Relaxed point defects in ScTaO4 (P2/c)

Each is one defect in a periodic cell, named by the atoms that it adds and removes. Nearby atoms may have rearranged, and its site needn't be the most stable one. Unless it was free, the lattice is the bulk crystal's, which may come from another functional.

Sc in place of one O atom (O63Sc17Ta16, charge -2, atomic moments summing to 0.8 μB), loosely relaxed in r2SCAN:
96
Lattice="9.6132 -5.6897 0.0154 -9.6132 -5.6897 -0.0154 0.2688 -5.6897 -10.2177" pbc="T T T"
O 1.608 -9.21 -9.943
O -3.123 -9.114 -9.944
O 6.266 -12.032 -9.783
O 6.38 -9.142 -9.843
O -3.372 -11.991 -9.729
O 1.34 -11.996 -9.657
O 1.263 -6.423 -9.686
Ta 2.521 -13.431 -9.13
Sc -0.076 -16.041 -9.018
Sc -6.976 -10.717 -9.018
Sc 0.234 -10.422 -8.973
Ta 2.646 -7.723 -8.954
Ta -2.15 -7.542 -8.979
Ta -2.201 -13.23 -8.897
Sc 4.985 -10.535 -8.914
Sc -4.299 -10.306 -8.861
O -5.627 -12.079 -8.183
O 3.954 -12.128 -8.168
O -0.958 -12.036 -8.117
O -0.963 -6.336 -8.114
O -5.939 -9.216 -7.966
O 3.675 -9.228 -7.982
O -1.117 -9.138 -7.985
O -1.194 -14.79 -7.926
O -3.273 -7.99 -7.402
O 1.546 -13.624 -7.251
O 1.547 -7.958 -7.325
O 6.319 -7.941 -7.289
O 1.357 -4.976 -7.273
O 6.135 -10.75 -7.152
O 1.294 -10.729 -7.178
O -3.396 -10.742 -7.099
Sc -4.684 -6.725 -6.467
Sc 0.184 -12.364 -6.379
Ta 2.567 -9.595 -6.384
Sc 0.21 -6.682 -6.398
Sc 4.962 -6.666 -6.382
Ta 7.337 -9.558 -6.318
Ta -2.153 -9.501 -6.345
Ta -7.121 -9.413 -6.288
O 3.806 -10.76 -5.564
O -5.825 -10.69 -5.635
O -0.968 -5.02 -5.592
O -1.224 -13.598 -5.46
O -0.946 -10.687 -5.542
O 3.606 -7.943 -5.518
O -6.025 -7.925 -5.387
O -1.207 -7.877 -5.439
O -3.32 -9.088 -4.788
O 1.484 -9.134 -4.823
O 6.28 -9.118 -4.74
O 1.295 -6.326 -4.694
O 1.426 -3.42 -4.699
O 1.272 -12.005 -4.611
O -3.556 -6.317 -4.636
O 6.068 -6.316 -4.614
Sc -4.729 -10.327 -3.911
Ta 2.591 -7.547 -3.872
Sc 4.872 -10.341 -3.802
Ta -7.116 -7.46 -3.776
Ta -2.326 -7.474 -3.811
Ta 7.34 -7.475 -3.838
Sc 0.114 -4.789 -3.797
Sc 0.162 -10.293 -3.734
O -1.031 -12 -3.065
O 3.764 -6.278 -3.093
O 3.572 -9.041 -2.975
O -5.872 -6.293 -2.993
O -1.057 -6.343 -3.009
O -6.095 -9.117 -2.932
O -1.322 -9.096 -2.87
O -1.232 -3.442 -2.931
O 1.326 -7.923 -2.423
O 6.291 -7.898 -2.231
O -3.422 -7.846 -2.191
O 1.418 -2.231 -2.199
O 1.229 -5.091 -2.075
O -3.613 -4.988 -2.078
O 5.961 -4.961 -2.134
O 1.151 -10.676 -2.015
Sc 4.896 -6.656 -1.354
Ta -2.465 -9.475 -1.288
Ta -2.288 -3.85 -1.335
Ta 2.455 -3.885 -1.312
Sc 0.065 -0.928 -1.297
Ta 2.321 -9.223 -1.166
Sc 0.141 -6.835 -1.174
Sc -4.824 -6.559 -1.215
O -1.243 -10.748 -0.559
O -1.118 -5.064 -0.512
O 3.722 -5.015 -0.519
O -6.148 -7.933 -0.388
O 3.577 -7.788 -0.438
O -5.915 -4.935 -0.375
O -1.357 -7.989 -0.253
O -1.296 -2.255 -0.345

Sc in place of one O atom (O63Sc17Ta16, charge -4, atomic moments summing to 0.8 μB), loosely relaxed in r2SCAN:
96
Lattice="9.6132 -5.6897 0.0154 -9.6132 -5.6897 -0.0154 0.2688 -5.6897 -10.2177" pbc="T T T"
O 1.598 -9.209 -9.938
O -3.129 -9.123 -9.949
O 6.256 -12.038 -9.786
O 6.378 -9.146 -9.839
O -3.368 -12.006 -9.743
O 1.34 -12.015 -9.662
O 1.259 -6.395 -9.709
Ta 2.522 -13.487 -9.152
Sc -0.025 -16.039 -9.032
Sc 0.248 -10.439 -8.983
Ta 2.649 -7.673 -8.966
Ta -2.152 -7.545 -8.989
Ta -2.209 -13.233 -8.898
Sc -7.003 -10.685 -8.906
Sc 4.969 -10.533 -8.907
Sc -4.348 -10.319 -8.869
O -5.609 -12.053 -8.157
O 3.948 -12.093 -8.158
O -0.957 -12.046 -8.119
O -0.979 -6.344 -8.127
O 3.692 -9.207 -7.977
O -5.86 -9.137 -8.007
O -1.112 -9.143 -8.001
O -1.199 -14.802 -7.935
O -3.256 -7.974 -7.394
O 1.556 -7.946 -7.329
O 6.319 -7.934 -7.283
O 1.252 -4.983 -7.266
O 1.56 -13.584 -7.211
O 1.294 -10.716 -7.183
O 6.134 -10.748 -7.15
O -3.384 -10.737 -7.102
Sc -4.702 -6.738 -6.478
Sc 0.194 -12.364 -6.378
Ta 2.579 -9.578 -6.405
Ta -2.148 -9.495 -6.358
Sc 0.222 -6.644 -6.423
Sc 4.961 -6.648 -6.377
Ta 7.339 -9.558 -6.327
Ta -7.09 -9.399 -6.325
O 3.802 -10.755 -5.571
O -5.802 -10.686 -5.623
O -0.991 -5.021 -5.573
O -1.226 -13.596 -5.461
O -0.941 -10.678 -5.549
O 3.61 -7.938 -5.521
O -1.2 -7.871 -5.444
O -5.978 -7.921 -5.342
O -3.308 -9.096 -4.789
O 1.492 -9.137 -4.828
O 6.27 -9.12 -4.742
O 1.292 -6.346 -4.684
O 1.263 -11.999 -4.606
O -3.552 -6.321 -4.641
O 6.074 -6.313 -4.604
O 1.429 -3.422 -4.643
Sc -4.737 -10.31 -3.911
Ta 2.594 -7.559 -3.869
Sc 4.864 -10.367 -3.81
Ta -7.14 -7.496 -3.797
Ta -2.318 -7.476 -3.817
Ta 7.338 -7.483 -3.836
Sc 0.139 -4.783 -3.809
Sc 0.168 -10.292 -3.741
O -1.036 -12.003 -3.073
O 3.766 -6.281 -3.095
O 3.584 -9.056 -2.985
O -1.054 -6.35 -3.005
O -5.885 -6.308 -3.001
O -6.087 -9.124 -2.903
O -1.317 -9.098 -2.871
O -1.236 -3.448 -2.932
O 1.337 -7.95 -2.417
O 6.287 -7.9 -2.227
O -3.425 -7.847 -2.201
O 1.419 -2.236 -2.175
O 1.231 -5.106 -2.068
O -3.618 -4.99 -2.083
O 5.957 -4.957 -2.132
O 1.133 -10.679 -2.028
Sc 4.89 -6.649 -1.357
Ta -2.466 -9.471 -1.285
Ta -2.294 -3.856 -1.33
Ta 2.439 -3.882 -1.297
Sc 0.073 -0.919 -1.29
Sc 0.152 -6.858 -1.17
Sc -4.857 -6.554 -1.218
Ta 2.323 -9.259 -1.135
O -1.251 -10.746 -0.572
O 3.574 -7.791 -0.461
O -1.119 -5.07 -0.514
O 3.718 -5.021 -0.516
O -5.941 -4.976 -0.376
O -1.302 -2.255 -0.357
O 3.475 -2.26 -0.363
O -1.368 -7.983 -0.262

Sc in place of one Ta atom (O64Sc17Ta15, charge -1, atomic moments summing to 0.8 μB), loosely relaxed in r2SCAN:
96
Lattice="9.6132 -5.6897 0.0154 -9.6132 -5.6897 -0.0154 0.2688 -5.6897 -10.2177" pbc="T T T"
O 1.569 -14.863 -9.938
O -3.188 -14.823 -9.894
O -3.188 -9.135 -9.892
O 1.613 -9.132 -9.882
O 1.307 -11.971 -9.781
O -3.419 -12.035 -9.744
O 6.19 -12.041 -9.712
O 1.389 -6.346 -9.731
Sc -4.583 -10.358 -8.953
Sc 0.232 -10.383 -8.968
Sc 0.248 -16.048 -8.936
Sc 2.637 -13.265 -8.938
Ta -2.182 -13.22 -8.948
Sc 5.048 -10.381 -8.907
Ta -2.151 -7.531 -8.942
Ta 2.64 -7.519 -8.937
O -5.723 -12.036 -8.158
O -0.91 -12.041 -8.162
O 3.974 -11.974 -8.095
O -0.914 -6.346 -8.146
O -1.147 -14.825 -7.998
O -5.903 -9.172 -7.951
O -1.146 -9.133 -7.996
O 3.666 -9.134 -7.992
O -3.246 -7.929 -7.336
O 1.547 -7.938 -7.339
O 6.354 -7.921 -7.318
O 1.524 -13.664 -7.22
O -3.468 -10.728 -7.197
O 1.336 -10.738 -7.201
O 6.157 -10.721 -7.152
O 1.331 -5.058 -7.178
Sc 0.192 -12.399 -6.394
Ta 2.57 -9.553 -6.392
Ta -7.054 -9.515 -6.423
Ta -2.227 -9.549 -6.387
Ta 7.39 -9.535 -6.366
Sc -4.633 -6.719 -6.383
Sc 0.181 -6.697 -6.384
Sc 4.961 -6.667 -6.37
O -5.796 -10.728 -5.586
O -0.978 -10.72 -5.592
O 3.815 -10.732 -5.588
O -0.974 -5.029 -5.594
O 3.596 -7.935 -5.453
O -5.995 -7.947 -5.408
O -1.21 -7.929 -5.443
O 8.405 -7.923 -5.421
O -3.325 -9.138 -4.787
O 1.469 -9.137 -4.812
O 6.289 -9.133 -4.764
O 1.506 -3.471 -4.719
O 1.264 -12.036 -4.622
O 1.253 -6.355 -4.626
O -3.54 -6.336 -4.621
O 6.066 -6.336 -4.617
Sc -4.725 -10.365 -3.851
Sc 0.122 -10.366 -3.82
Sc 4.9 -10.378 -3.828
Ta -7.117 -7.537 -3.835
Ta -2.301 -7.527 -3.836
Ta 2.513 -7.537 -3.836
Ta 7.311 -7.517 -3.82
Sc 0.109 -4.688 -3.829
O -1.063 -6.337 -3.05
O -1.056 -12.026 -3.039
O -5.856 -6.355 -3.046
O 3.746 -6.347 -3.033
O 3.503 -9.161 -2.938
O -6.073 -9.137 -2.86
O -1.28 -9.139 -2.886
O -1.28 -3.444 -2.892
O 1.391 -7.946 -2.263
O -3.392 -7.928 -2.228
O 6.218 -7.922 -2.219
O 1.414 -2.245 -2.203
O 1.191 -10.728 -2.085
O -3.63 -5.028 -2.077
O 1.194 -5.041 -2.069
O 5.988 -5.03 -2.063
Ta -2.376 -9.549 -1.284
Sc -4.784 -6.697 -1.288
Sc 0.032 -6.718 -1.286
Sc 4.817 -6.709 -1.26
Ta 2.439 -3.863 -1.263
Ta -2.38 -3.845 -1.29
Sc 0.049 -0.977 -1.285
Ta 2.451 -9.515 -1.249
O -1.136 -10.729 -0.474
O -5.935 -5.059 -0.493
O -1.147 -5.032 -0.503
O 3.673 -5.049 -0.454
O 3.486 -7.975 -0.435
O -1.357 -7.929 -0.336
O -1.344 -2.232 -0.339
O 3.464 -2.248 -0.316

Ta in place of one O atom (O63Sc16Ta17, charge +1), loosely relaxed in r2SCAN:
96
Lattice="9.6132 -5.6897 0.0154 -9.6132 -5.6897 -0.0154 0.2688 -5.6897 -10.2177" pbc="T T T"
O -3.187 -14.835 -9.884
O 1.622 -9.181 -9.909
O -3.173 -9.098 -9.944
O -3.335 -12.035 -9.763
O 6.2 -12.039 -9.751
O 1.339 -12.084 -9.735
O 1.291 -6.378 -9.717
Ta -6.983 -10.574 -9.128
Sc -0.079 -16.075 -9.007
Ta -2.186 -7.537 -8.965
Ta -2.136 -13.239 -8.914
Ta 2.629 -13.188 -8.939
Sc -4.266 -10.403 -8.875
Sc 0.226 -10.375 -8.949
Sc 5.051 -10.402 -8.926
Ta 2.664 -7.634 -8.945
O -5.644 -12.029 -8.175
O 3.947 -12.074 -8.127
O -0.918 -12.025 -8.136
O -0.966 -6.348 -8.118
O -5.914 -9.175 -8.009
O 3.682 -9.172 -7.97
O -1.144 -9.144 -8
O -1.153 -14.776 -7.922
O -3.281 -7.979 -7.37
O 1.579 -13.597 -7.307
O 1.561 -7.922 -7.322
O 6.339 -7.944 -7.326
O 1.39 -4.941 -7.34
O 1.332 -10.73 -7.199
O 6.149 -10.736 -7.162
O -3.395 -10.774 -7.095
Sc 0.173 -12.377 -6.375
Ta 2.569 -9.563 -6.372
Ta -2.182 -9.512 -6.357
Sc -4.61 -6.689 -6.384
Sc 0.191 -6.678 -6.394
Sc 4.985 -6.713 -6.367
Ta -7.054 -9.458 -6.272
Ta 7.353 -9.537 -6.324
O -5.807 -10.714 -5.626
O -0.951 -10.704 -5.58
O 3.817 -10.737 -5.573
O -0.954 -5.015 -5.607
O -6.018 -7.925 -5.425
O -1.195 -7.895 -5.443
O 3.596 -7.929 -5.447
O 8.385 -7.907 -5.427
O -3.325 -9.099 -4.785
O 1.488 -9.132 -4.78
O 6.273 -9.112 -4.751
O 1.281 -6.317 -4.664
O 1.44 -3.422 -4.746
O 1.268 -12.016 -4.619
O -3.541 -6.313 -4.627
O 6.049 -6.32 -4.606
Sc -4.714 -10.354 -3.863
Sc 0.103 -10.335 -3.817
Sc 4.885 -10.336 -3.802
Ta -7.11 -7.472 -3.789
Ta -2.31 -7.502 -3.836
Ta 2.531 -7.52 -3.846
Ta 7.309 -7.487 -3.824
Sc 0.094 -4.712 -3.817
O -1.055 -12.003 -3.063
O -5.869 -6.301 -3.006
O -1.067 -6.318 -3.038
O 3.733 -6.302 -3.046
O -6.096 -9.123 -2.92
O -1.302 -9.11 -2.89
O 3.583 -9.068 -2.896
O -1.255 -3.421 -2.905
O 1.347 -7.921 -2.273
O -3.395 -7.892 -2.214
O 6.246 -7.907 -2.211
O 1.417 -2.232 -2.213
O 1.154 -10.72 -2.074
O 1.193 -5.052 -2.072
O -3.613 -5.015 -2.077
O 5.947 -5.018 -2.087
Ta -2.432 -9.527 -1.315
Ta 2.326 -9.443 -1.305
Sc -4.762 -6.652 -1.264
Sc 0.001 -6.704 -1.276
Sc 4.82 -6.708 -1.295
Ta 2.449 -3.876 -1.293
Ta -2.335 -3.841 -1.324
Sc 0.005 -1.01 -1.311
O -1.22 -10.783 -0.571
O -1.131 -5.045 -0.491
O 3.686 -5.038 -0.469
O -6.142 -7.933 -0.372
O 3.363 -7.852 -0.373
O -5.878 -4.972 -0.413
O -1.285 -8.02 -0.274
O -1.321 -2.257 -0.322

Ta in place of one O atom (O63Sc16Ta17, charge +3, atomic moments summing to 1.6 μB), loosely relaxed in r2SCAN:
96
Lattice="9.6132 -5.6897 0.0154 -9.6132 -5.6897 -0.0154 0.2688 -5.6897 -10.2177" pbc="T T T"
O -3.171 -9.075 -9.959
O -3.174 -14.83 -9.881
O 1.632 -9.207 -9.908
O 6.212 -12.03 -9.754
O 1.347 -12.089 -9.746
O -3.365 -12.009 -9.744
O 1.369 -6.411 -9.695
Ta -7.046 -10.582 -9.131
Sc -0.151 -16.032 -8.973
Ta -2.178 -7.535 -8.968
Ta -2.154 -13.221 -8.909
Ta 2.644 -13.168 -8.947
Sc 0.206 -10.393 -8.934
Sc 5.082 -10.414 -8.938
Sc -4.227 -10.341 -8.883
Ta 2.672 -7.79 -8.923
O -5.735 -12.034 -8.228
O 3.945 -12.075 -8.128
O -0.928 -12.017 -8.127
O -5.936 -9.229 -8.058
O -0.959 -6.328 -8.129
O 3.677 -9.203 -7.954
O -1.143 -9.135 -7.994
O -1.157 -14.738 -7.894
O -3.289 -7.992 -7.389
O 1.408 -4.944 -7.367
O 1.594 -13.606 -7.322
O 1.543 -7.966 -7.317
O 6.313 -7.941 -7.329
O 1.334 -10.749 -7.189
O 6.148 -10.736 -7.163
O -3.41 -10.769 -7.114
Sc 0.165 -12.395 -6.37
Ta -2.18 -9.521 -6.354
Sc -4.593 -6.69 -6.386
Sc 0.164 -6.696 -6.404
Sc 4.974 -6.693 -6.384
Ta 2.545 -9.599 -6.319
Ta 7.335 -9.529 -6.308
Ta -7.066 -9.432 -6.251
O 3.821 -10.75 -5.555
O -5.822 -10.707 -5.637
O -0.955 -10.714 -5.573
O -0.962 -5.017 -5.625
O 3.582 -7.92 -5.461
O -6.023 -7.923 -5.435
O -1.196 -7.906 -5.445
O 8.377 -7.907 -5.416
O -8.186 -9.101 -4.762
O -3.321 -9.097 -4.79
O 1.494 -9.134 -4.74
O 6.269 -9.105 -4.737
O 1.278 -6.295 -4.693
O 1.27 -12.009 -4.611
O -3.537 -6.315 -4.623
O 6.038 -6.318 -4.627
Sc -4.701 -10.352 -3.876
Ta 2.527 -7.467 -3.893
Sc 0.086 -10.355 -3.807
Sc 4.926 -10.368 -3.805
Ta -7.105 -7.456 -3.778
Ta -2.306 -7.511 -3.832
Ta 7.304 -7.468 -3.824
Sc 0.068 -4.703 -3.829
O -1.047 -12.002 -3.043
O -5.871 -6.287 -2.981
O -1.067 -6.315 -3.045
O 3.733 -6.299 -3.049
O -6.091 -9.122 -2.935
O -1.285 -9.101 -2.878
O 3.611 -9.063 -2.897
O -1.255 -3.411 -2.908
O 1.379 -7.91 -2.257
O -3.389 -7.896 -2.207
O 6.253 -7.904 -2.211
O 1.435 -2.224 -2.2
O 1.188 -5.055 -2.091
O -3.617 -5.018 -2.055
O 5.963 -5.016 -2.094
O 1.174 -10.692 -2.032
Ta 2.386 -9.387 -1.411
Ta -2.42 -9.528 -1.313
Sc -4.752 -6.672 -1.256
Sc -0.024 -6.681 -1.276
Sc 4.843 -6.696 -1.301
Ta 2.465 -3.898 -1.332
Ta -2.325 -3.836 -1.337
Sc 0.008 -1.017 -1.301
O -1.197 -10.779 -0.553
O -1.133 -5.046 -0.485
O 3.689 -5.045 -0.473
O 3.382 -7.865 -0.372
O -5.933 -4.956 -0.381
O -1.278 -8.019 -0.253
O -1.302 -2.262 -0.315
O 3.481 -2.267 -0.34

Ta in place of one O atom (O63Sc16Ta17, charge +5), loosely relaxed in r2SCAN:
96
Lattice="9.6132 -5.6897 0.0154 -9.6132 -5.6897 -0.0154 0.2688 -5.6897 -10.2177" pbc="T T T"
O -3.158 -9 -10.018
O -3.188 -14.799 -9.894
O 1.591 -9.251 -9.948
O 6.234 -12.008 -9.775
O 1.35 -12.081 -9.748
O -3.39 -11.959 -9.72
O 1.468 -6.386 -9.67
Sc -0.189 -15.903 -9.033
Sc 5.119 -10.43 -8.961
Ta -2.138 -7.498 -8.986
Ta -2.188 -13.199 -8.904
Ta 2.651 -13.132 -8.949
Ta -6.973 -10.756 -8.926
Sc 0.159 -10.424 -8.921
Sc -4.142 -10.216 -8.897
Ta 2.648 -8.018 -8.943
O -5.773 -12.121 -8.258
O -0.92 -6.261 -8.185
O 3.945 -12.071 -8.129
O -0.946 -12.011 -8.111
O -5.953 -9.281 -8.08
O -1.149 -9.113 -8
O -1.177 -14.708 -7.882
O 3.686 -9.256 -7.932
O -3.302 -8.006 -7.445
O 1.396 -4.877 -7.416
O 1.613 -13.607 -7.331
O 1.535 -7.986 -7.332
O 6.289 -7.943 -7.336
O 1.33 -10.749 -7.182
O 6.157 -10.745 -7.174
O -3.431 -10.76 -7.12
Sc 0.158 -12.39 -6.361
Ta -2.186 -9.521 -6.354
Sc -4.56 -6.679 -6.394
Sc 0.126 -6.705 -6.431
Sc 4.982 -6.699 -6.367
Ta 2.524 -9.622 -6.26
Ta 7.329 -9.527 -6.302
Ta -7.059 -9.351 -6.187
O -5.849 -10.697 -5.659
O -0.963 -10.71 -5.566
O -0.968 -5.023 -5.641
O 3.822 -10.763 -5.535
O -1.213 -7.898 -5.46
O 3.556 -7.917 -5.462
O -6.018 -7.894 -5.419
O 8.374 -7.907 -5.422
O -3.332 -9.084 -4.802
O -8.207 -9.075 -4.741
O 1.484 -9.132 -4.703
O 6.265 -9.095 -4.74
O 1.267 -6.285 -4.733
O 1.277 -11.991 -4.605
O -3.537 -6.307 -4.62
O 6.039 -6.312 -4.638
Sc -4.691 -10.365 -3.891
Ta 2.5 -7.437 -3.905
Sc 0.069 -10.358 -3.789
Sc 4.957 -10.378 -3.802
Ta -2.309 -7.512 -3.833
Ta 7.311 -7.46 -3.83
Sc 0.05 -4.716 -3.844
Ta -7.111 -7.413 -3.737
O -1.032 -12.006 -3.034
O -6.089 -9.121 -2.966
O -1.07 -6.319 -3.045
O 3.722 -6.297 -3.048
O -1.291 -9.091 -2.873
O 3.623 -9.059 -2.893
O -5.88 -6.256 -2.929
O -1.248 -3.409 -2.927
O -3.392 -7.891 -2.202
O 1.398 -7.926 -2.227
O 6.262 -7.905 -2.231
O 1.451 -2.227 -2.179
O 1.19 -5.087 -2.12
O 5.957 -5.022 -2.1
O 1.205 -10.697 -2.01
O -3.627 -5.015 -2.03
Ta 2.443 -9.398 -1.452
Ta 2.486 -3.942 -1.396
Ta -2.303 -3.834 -1.36
Ta -2.436 -9.528 -1.324
Sc -0.04 -6.7 -1.274
Sc 4.854 -6.719 -1.308
Sc 0.016 -1.012 -1.299
Sc -4.742 -6.686 -1.231
O -1.193 -10.778 -0.568
O -1.146 -5.065 -0.484
O 3.678 -5.072 -0.476
O 3.383 -7.91 -0.345
O -6.009 -4.927 -0.292
O -1.265 -2.266 -0.316
O 3.484 -2.314 -0.336
O -1.26 -8.053 -0.208

Ta in place of one O atom (O63Sc16Ta17, charge +7), loosely relaxed in r2SCAN:
96
Lattice="9.6132 -5.6897 0.0154 -9.6132 -5.6897 -0.0154 0.2688 -5.6897 -10.2177" pbc="T T T"
O -3.221 -8.977 -10.088
O 1.536 -9.306 -9.994
O -3.197 -14.742 -9.932
O 1.337 -12.078 -9.75
O 6.231 -11.986 -9.761
O -3.422 -11.898 -9.681
O 1.455 -6.353 -9.662
Sc 5.163 -10.359 -8.954
Ta 2.567 -8.149 -8.957
Ta -2.194 -7.559 -9.012
Ta -2.187 -13.169 -8.939
Ta 2.677 -12.994 -8.85
Sc 0.118 -10.464 -8.913
Ta -6.853 -10.935 -8.841
Sc 9.343 -10.454 -8.828
Sc -4.096 -10.11 -8.805
O -5.786 -12.205 -8.152
O -6.051 -9.258 -8.163
O -0.947 -12.031 -8.082
O 3.976 -11.961 -8.104
O -0.988 -6.404 -8.077
O -1.229 -9.18 -8.022
O -1.186 -14.722 -7.935
O 3.666 -9.277 -7.931
O -3.415 -8.127 -7.52
O 1.395 -4.867 -7.455
O 1.596 -13.601 -7.368
O 1.485 -8.013 -7.356
O 6.286 -7.97 -7.374
O 1.355 -10.772 -7.198
O 6.186 -10.757 -7.179
O -3.433 -10.813 -7.077
Sc 0.121 -6.771 -6.359
Sc -4.51 -6.689 -6.391
Sc 0.162 -12.387 -6.336
Ta -2.185 -9.567 -6.331
Ta 7.337 -9.501 -6.316
Sc 5.05 -6.757 -6.306
Ta 2.535 -9.648 -6.237
Ta -7.061 -9.344 -6.177
O -5.848 -10.684 -5.673
O -0.952 -5.01 -5.681
O 3.836 -10.782 -5.529
O -0.948 -10.726 -5.541
O -1.23 -7.938 -5.462
O 3.533 -7.908 -5.505
O -6.021 -7.88 -5.447
O 8.384 -7.904 -5.42
O -3.343 -9.071 -4.811
O 6.252 -9.05 -4.771
O 1.286 -6.214 -4.759
O 1.476 -9.092 -4.716
O -8.21 -9.031 -4.749
O 1.303 -11.947 -4.589
O -3.506 -6.311 -4.642
O 6.065 -6.283 -4.603
Sc -4.67 -10.339 -3.888
Ta 2.506 -7.372 -3.95
Sc 0.039 -4.676 -3.877
Sc 5.036 -10.414 -3.845
Sc 0.088 -10.337 -3.776
Ta -2.301 -7.522 -3.818
Ta 7.334 -7.445 -3.813
Ta -7.086 -7.379 -3.736
O -1.051 -6.31 -3.083
O -1.016 -11.981 -3.009
O -6.064 -9.087 -2.969
O 3.697 -9.037 -3.03
O 3.74 -6.276 -3.047
O -1.272 -9.081 -2.867
O -5.898 -6.196 -2.881
O -1.258 -3.399 -2.934
O 1.472 -7.933 -2.277
O -3.397 -7.901 -2.219
O 6.257 -7.89 -2.236
O 1.207 -5.077 -2.165
O 1.468 -2.208 -2.182
O 5.979 -5.013 -2.073
O -3.629 -5.03 -2.034
O 1.215 -10.627 -1.942
Ta 2.602 -9.405 -1.62
Ta 2.498 -3.946 -1.433
Ta -2.306 -3.842 -1.377
Ta -2.386 -9.511 -1.306
Sc -0.009 -6.671 -1.317
Sc 4.89 -6.65 -1.316
Sc 0.019 -1.002 -1.295
Sc -4.716 -6.714 -1.212
O -1.149 -10.74 -0.491
O -1.15 -5.063 -0.5
O 3.662 -5.079 -0.46
O -1.292 -7.962 -0.277
O 3.16 -8.04 -0.278
O -6.094 -4.918 -0.254
O -1.28 -2.26 -0.313
O 3.451 -2.305 -0.301

Ta in place of one O atom (O63Sc16Ta17, charge -1), loosely relaxed in r2SCAN:
96
Lattice="9.6132 -5.6897 0.0154 -9.6132 -5.6897 -0.0154 0.2688 -5.6897 -10.2177" pbc="T T T"
O -3.154 -9.108 -9.963
O 1.615 -9.178 -9.883
O 6.415 -9.16 -9.86
O -3.358 -12.055 -9.764
O 6.219 -12.044 -9.764
O 1.32 -6.359 -9.754
O 1.319 -12.168 -9.728
Sc -0.077 -16.087 -8.983
Ta 2.633 -13.341 -8.958
Ta -7.018 -10.445 -8.963
Sc 0.244 -10.439 -8.957
Ta -2.174 -7.554 -8.984
Ta -2.161 -13.244 -8.904
Sc -4.289 -10.378 -8.901
Sc 5.015 -10.442 -8.911
Ta 2.631 -7.592 -8.935
O 3.955 -12.073 -8.161
O -5.697 -12.012 -8.149
O -0.93 -12.045 -8.121
O -0.968 -6.375 -8.127
O -1.132 -9.176 -8.021
O 3.668 -9.15 -7.985
O -5.657 -9.05 -8.018
O -1.171 -14.786 -7.915
O -3.223 -7.959 -7.36
O 1.548 -7.923 -7.32
O 6.318 -7.938 -7.312
O 1.246 -5.046 -7.273
O 1.658 -13.439 -7.179
O 1.31 -10.697 -7.19
O 6.138 -10.733 -7.156
O -3.379 -10.775 -7.112
Ta -7.026 -9.445 -6.48
Ta 2.571 -9.553 -6.382
Ta -2.172 -9.516 -6.366
Sc -4.648 -6.731 -6.431
Sc 0.192 -6.658 -6.388
Sc 4.961 -6.677 -6.354
Sc 0.177 -12.355 -6.341
Ta 7.334 -9.54 -6.314
O -5.803 -10.708 -5.661
O -0.94 -10.686 -5.553
O 3.808 -10.744 -5.595
O -0.991 -5.016 -5.579
O -5.962 -7.944 -5.39
O -1.196 -7.901 -5.435
O 3.592 -7.933 -5.45
O 8.371 -7.902 -5.426
O -8.141 -9.123 -4.778
O -3.312 -9.111 -4.789
O 1.487 -9.138 -4.787
O 6.258 -9.115 -4.737
O 1.262 -12 -4.583
O 1.264 -6.355 -4.628
O -3.548 -6.324 -4.646
O 6.045 -6.315 -4.605
Sc -4.762 -10.321 -3.918
Sc 4.864 -10.381 -3.817
Sc 0.131 -10.318 -3.778
Ta -7.125 -7.537 -3.849
Ta -2.309 -7.494 -3.841
Ta 2.533 -7.548 -3.826
Ta 7.304 -7.479 -3.825
Sc 0.153 -4.688 -3.846
O -1.057 -11.999 -3.064
O 3.734 -6.303 -3.071
O -5.878 -6.34 -3.023
O -1.071 -6.314 -3.037
O -6.085 -9.128 -2.883
O -1.299 -9.101 -2.878
O 3.577 -9.096 -2.909
O -1.251 -3.426 -2.922
O 1.349 -7.96 -2.263
O -3.401 -7.882 -2.215
O 6.254 -7.902 -2.21
O 1.403 -2.256 -2.218
O 1.197 -5.062 -2.057
O -3.621 -5.013 -2.083
O 5.944 -4.992 -2.121
O 1.165 -10.707 -2.034
Ta -2.445 -9.522 -1.311
Sc 0.012 -6.73 -1.279
Sc 4.833 -6.665 -1.318
Sc -4.798 -6.649 -1.274
Ta 2.437 -3.862 -1.283
Ta -2.321 -3.85 -1.343
Sc 0.029 -0.995 -1.32
Ta 2.384 -9.452 -1.223
O -1.229 -10.777 -0.568
O 3.375 -7.773 -0.473
O -1.128 -5.057 -0.5
O 3.699 -5.005 -0.481
O -6.167 -7.91 -0.353
O -5.881 -4.991 -0.382
O -1.316 -8.007 -0.275
O -1.304 -2.263 -0.346
